Relaxed surfaces of Y6Ni23 (P3m1)

Miller indices refer to the conventional cell with roughly a = 4.9 Å, c = 20.1 Å. A slab's termination, or an adsorbate's site, needn't be the most stable one. Unless it was free, the lattice is the bulk crystal's, which may come from another functional.

A (0001) slab (23 Ni and 6 Y atoms, net moment 7.6 μB), relaxed in r2SCAN with the first 12 atoms held:
29
Lattice="4.8704 0 0 -2.4352 4.2179 0 0 0 33.191" pbc="T T F"
Ni -1.216 2.11 13.574
Ni 1.216 2.11 13.574
Ni 0 4.217 13.574
Y 0 0 15.373
Ni 2.435 1.406 15.552
Ni 0 2.812 15.558
Ni -1.214 2.111 17.507
Ni 1.214 2.111 17.507
Ni 0 4.214 17.507
Y 0 0 18.864
Ni 2.435 1.406 19.576
Y 0 2.812 20.326
Ni 2.435 1.406 7.783
Y 0 0 8.06
Ni -1.211 2.113 9.668
Ni 1.211 2.113 9.668
Ni 0 4.211 9.668
Ni 2.435 1.406 11.616
Ni 0 2.812 11.604
Y 0 0 11.679
Ni 1.216 0.702 21.654
Ni 3.655 0.702 21.654
Ni 2.435 2.814 21.654
Ni 0 0 23.584
Ni 2.435 1.406 23.594
Y 0 2.812 23.893
Ni 1.218 0.703 25.519
Ni 3.653 0.703 25.519
Ni 2.435 2.812 25.519

A (0001) slab (46 Ni and 12 Y atoms, net moment 15.9 μB), relaxed in r2SCAN with the first 30 atoms held:
58
Lattice="4.8704 0 0 0 8.4358 0 0 0 35.1792" pbc="T T F"
Y 0 2.812 12
Y 2.435 7.03 12
Ni 1.224 0.707 13.615
Ni 3.646 0.707 13.615
Ni 2.435 2.805 13.615
Ni 1.211 4.925 13.615
Ni 3.659 4.925 13.615
Ni 0 7.022 13.615
Ni 2.435 1.406 15.603
Ni 0 5.624 15.603
Y 0 0 16.044
Y 2.435 4.218 16.044
Ni 2.435 -0.001 17.621
Ni 1.217 2.109 17.621
Ni 3.653 2.109 17.621
Ni 0 4.217 17.621
Ni 1.218 6.327 17.621
Ni 3.652 6.327 17.621
Y 0 0 19.633
Ni 2.435 1.406 19.565
Ni 0 2.812 19.56
Y 2.435 4.218 19.633
Ni 0 5.624 19.565
Ni 2.435 7.03 19.56
Ni 1.216 2.11 21.527
Ni 3.654 2.11 21.527
Ni 0 4.217 21.527
Ni 1.219 6.327 21.527
Ni 3.652 6.327 21.527
Ni 2.435 8.435 21.527
Ni 0 5.603 7.864
Y 0 2.809 8.336
Y 2.435 7.032 8.269
Ni 1.217 0.714 9.745
Ni 3.654 0.714 9.745
Ni 0 7.052 9.734
Ni 2.435 2.806 9.768
Ni 1.228 4.906 9.758
Ni 3.642 4.906 9.758
Ni 2.435 1.393 11.647
Ni 0 0.008 11.664
Ni 2.435 4.21 11.675
Ni 0 5.637 11.656
Y 0 0.005 23.378
Y 2.435 4.214 23.355
Ni 2.435 1.395 23.495
Ni 0 2.821 23.499
Ni 0 5.634 23.501
Ni 2.435 7.023 23.51
Ni 1.209 2.123 25.427
Ni 3.662 2.123 25.427
Ni 0 4.227 25.415
Ni 1.216 6.316 25.437
Ni 3.655 6.316 25.437
Ni 2.435 8.418 25.451
Y 2.435 4.224 26.887
Y 0 8.432 26.958
Ni 2.435 1.428 27.317

A (10-10) slab (69 Ni and 18 Y atoms, net moment 22.2 μB), relaxed in r2SCAN with the first 29 atoms held:
87
Lattice="4.8704 0 0 0 19.8792 0 0 0 26.5549" pbc="T T F"
Ni 0 1.934 11.871
Ni 0 5.885 11.871
Y 0 10.653 11.871
Ni 2.435 11.977 11.868
Y 0 14.253 11.871
Ni 2.435 15.868 11.879
Ni 1.216 3.9 12.574
Ni 3.654 3.9 12.574
Ni 1.214 7.834 12.573
Ni 3.656 7.834 12.573
Ni 1.217 19.874 12.574
Ni 3.653 19.874 12.574
Ni 2.435 1.939 13.277
Ni 2.435 5.879 13.277
Ni 2.435 9.903 13.277
Ni 2.435 13.903 13.277
Ni 2.435 17.856 13.277
Ni 1.215 11.977 13.982
Ni 3.656 11.977 13.982
Ni 1.224 15.868 13.977
Ni 3.646 15.868 13.977
Y 0 2.007 14.683
Ni 2.435 3.9 14.685
Y 0 5.699 14.683
Ni 2.435 7.834 14.687
Y 0 9.19 14.683
Ni 0 13.914 14.683
Y 0 18.297 14.683
Ni 2.435 19.874 14.684
Y 2.435 10.41 7.394
Ni 0 11.982 7.685
Y 2.435 14.088 7.803
Ni 0 15.873 7.805
Ni 2.435 1.904 7.893
Ni 2.435 5.939 7.896
Ni 1.249 3.905 8.424
Ni 3.622 3.905 8.424
Ni 1.23 7.91 8.388
Ni 3.64 7.91 8.388
Ni 1.229 19.808 8.475
Ni 3.641 19.808 8.475
Ni 0 5.892 8.75
Ni 0 1.929 8.806
Ni 0 9.93 8.902
Ni 0 13.879 9.047
Ni 0 17.825 9.056
Ni 1.253 11.917 9.679
Ni 3.618 11.917 9.679
Ni 1.222 15.853 9.787
Ni 3.648 15.853 9.787
Ni 0 3.907 10.44
Ni 0 7.82 10.44
Y 2.435 9.223 10.429
Ni 0 0.038 10.473
Y 2.435 1.998 10.485
Y 2.435 5.726 10.485
Ni 2.435 13.879 10.485
Y 2.435 18.284 10.527
Ni 2.435 1.949 16.073
Ni 2.435 5.914 16.083
Y 2.435 10.611 16.126
Ni 0 12.004 16.133
Y 2.435 14.177 16.073
Ni 0 15.841 16.079
Ni 1.224 0.011 16.767
Ni 3.646 0.011 16.767
Ni 1.229 3.925 16.782
Ni 3.641 3.925 16.782
Ni 1.252 7.892 16.861
Ni 3.618 7.892 16.861
Ni 0 1.97 17.491
Ni 0 5.904 17.483
Ni 0 17.866 17.518
Ni 0 9.87 17.649
Ni 0 13.862 17.869
Ni 1.234 15.872 18.07
Ni 3.637 15.872 18.07
Ni 1.239 11.876 18.186
Ni 3.632 11.876 18.186
Ni 2.435 13.893 18.703
Y 2.435 18.246 18.738
Ni 0 0.021 18.778
Y 2.435 2.029 18.774
Ni 0 3.937 18.801
Y 2.435 5.786 18.788
Ni 0 7.809 18.859
Y 2.435 9.402 19.16

A (10-11) slab (69 Ni and 18 Y atoms, net moment 22.6 μB), relaxed in r2SCAN with the first 36 atoms held:
87
Lattice="4.8704 0 0 2.4352 20.3218 0 0 0 27.8089" pbc="T T F"
Ni 4.87 6.787 11.629
Ni 4.87 0.725 11.776
Ni 3.65 10.987 11.799
Ni 6.091 10.987 11.799
Y 2.435 8.115 11.907
Ni 3.652 19.003 12.061
Ni 6.088 19.003 12.061
Ni 4.87 16.883 12.33
Ni 4.87 4.59 12.596
Ni 3.659 14.793 12.601
Ni 6.082 14.793 12.601
Ni 1.216 2.502 12.871
Ni 3.654 2.502 12.871
Ni 2.435 12.735 12.887
Ni 2.435 0.437 13.152
Y 4.87 9.254 13.586
Ni 1.214 6.35 13.686
Ni 3.656 6.35 13.686
Y 2.435 17.023 13.797
Ni 2.435 10.55 13.857
Ni 2.435 4.292 13.97
Ni 4.87 18.565 14.125
Y 4.87 12.775 14.333
Y 4.87 0.212 14.542
Ni 2.435 14.353 14.675
Ni 2.435 8.228 14.805
Ni 2.435 2.064 14.936
Y 4.87 3.824 15.308
Ni 2.435 12.141 15.636
Ni 2.435 5.912 15.755
Ni 1.215 10.111 15.925
Ni 3.656 10.111 15.925
Ni 4.87 20.171 15.902
Y 4.87 7.239 16.033
Ni 3.653 18.128 16.187
Ni 6.088 18.128 16.187
Ni 2.435 1.514 7.895
Ni 3.664 19.775 8.052
Ni 6.077 19.775 8.052
Ni 2.435 17.703 8.314
Ni 3.643 15.616 8.564
Ni 6.098 15.616 8.564
Ni 2.435 5.476 8.742
Ni 4.87 1.343 8.791
Ni 1.246 3.368 8.817
Ni 3.624 3.368 8.817
Ni 4.87 13.57 8.867
Y 2.435 10.056 9.244
Ni 4.87 5.257 9.561
Ni 1.228 7.316 9.628
Ni 3.643 7.316 9.628
Y 4.87 17.828 9.75
Ni 4.87 11.454 9.811
Ni 2.435 19.46 10.02
Y 2.435 13.655 10.226
Y 2.435 1.065 10.439
Ni 4.87 9.17 10.588
Ni 4.87 15.194 10.572
Ni 4.87 2.953 10.79
Y 2.435 4.707 11.212
Ni 4.87 13.011 11.551
Ni 2.435 16.003 16.494
Ni 2.435 3.744 16.728
Ni 3.629 13.902 16.763
Ni 6.112 13.902 16.763
Ni 1.23 1.651 16.993
Ni 3.641 1.651 16.993
Ni 4.87 11.846 16.972
Ni 2.435 19.913 17.281
Y 2.435 8.294 17.723
Y 4.87 16.146 17.821
Ni 1.251 5.518 17.897
Ni 3.619 5.518 17.897
Ni 4.87 9.636 17.97
Ni 4.87 3.443 18.093
Ni 2.435 17.752 18.16
Y 2.435 11.71 18.452
Y 4.87 19.718 18.56
Ni 4.87 13.313 18.718
Ni 4.87 1.245 18.97
Ni 4.87 7.313 19.062
Y 2.435 3.062 19.346
Ni 4.87 11.218 19.685
Ni 4.87 5.035 19.835
Ni 1.24 9.194 19.969
Ni 3.631 9.194 19.969
Y 2.435 6.517 20.44

A (01-11) slab (69 Ni and 18 Y atoms, net moment 23 μB), relaxed in r2SCAN with the first 34 atoms held:
87
Lattice="4.8704 0 0 -2.4352 20.3218 0 0 0 27.9666" pbc="T T F"
Y 2.435 9.866 11.779
Ni 2.435 16.691 11.776
Ni 0 2.48 11.909
Ni 0 8.539 12.065
Y 0 15.11 12.104
Y 2.435 6.451 12.504
Ni 2.435 12.883 12.573
Ni 2.435 18.926 12.732
Ni 0 4.691 12.879
Y 0 11.588 12.851
Y 2.435 2.839 13.27
Ni 2.435 15.059 13.552
Ni 0 0.87 13.689
Ni 0 6.924 13.841
Ni -1.224 17.126 13.828
Ni 1.224 17.126 13.828
Y 0 19.649 14.015
Ni 1.214 8.976 14.122
Ni 3.656 8.976 14.122
Ni 2.435 11.146 14.382
Ni -1.215 13.322 14.641
Ni 1.215 13.322 14.641
Ni 0 3.059 14.661
Ni 1.216 5.128 14.94
Ni 3.654 5.128 14.94
Ni 0 15.362 14.925
Ni 2.435 7.21 15.217
Ni 1.217 1.308 15.751
Ni 3.653 1.308 15.751
Y 0 10.741 15.905
Ni 0 17.566 15.902
Ni 2.435 3.356 16.035
Ni 2.435 9.415 16.191
Y 2.435 15.985 16.23
Ni 0 15.885 7.818
Y 2.435 14.062 8.173
Ni 0 11.975 8.495
Y 0 5.727 8.571
Y 2.435 10.357 8.558
Ni 2.435 3.902 8.84
Ni 0 18.037 8.809
Y 0 2.03 9.235
Ni 0 14.135 9.41
Ni 0 20.254 9.647
Ni 2.435 6.095 9.749
Ni -1.223 16.234 9.747
Ni 1.223 16.234 9.747
Ni 1.226 8.115 10
Ni 3.644 8.115 10
Y 2.435 18.767 9.998
Ni 0 10.226 10.132
Ni 2.435 2.187 10.5
Ni -1.253 12.35 10.451
Ni 1.253 12.35 10.451
Ni 1.209 4.26 10.814
Ni 3.661 4.26 10.814
Ni 2.435 14.447 10.826
Ni 0 6.342 11.11
Ni 1.218 0.453 11.622
Ni 3.653 0.453 11.622
Y 0 7.338 16.596
Ni 0 13.833 16.758
Ni 0 19.814 16.888
Ni 2.435 5.586 17.008
Y 2.435 12.481 17.009
Y 0 3.711 17.381
Ni 2.435 1.758 17.784
Ni -1.231 17.991 17.846
Ni 1.231 17.991 17.846
Y 0 0.169 18.143
Ni 2.435 7.921 18.149
Ni 0 15.978 18.064
Ni 1.239 9.986 18.24
Ni 3.631 9.986 18.24
Ni 0 12.065 18.645
Ni -1.244 14.11 18.804
Ni 1.244 14.11 18.804
Ni 2.435 16.187 18.875
Ni 2.435 4.061 18.951
Ni 1.19 6.078 18.969
Ni 3.681 6.078 18.969
Ni 0 8.145 19.151
Ni 1.197 2.249 19.715
Ni 3.674 2.249 19.715
Ni 0 4.27 19.949
Ni 0 10.284 20.195
Y 2.435 11.751 20.196
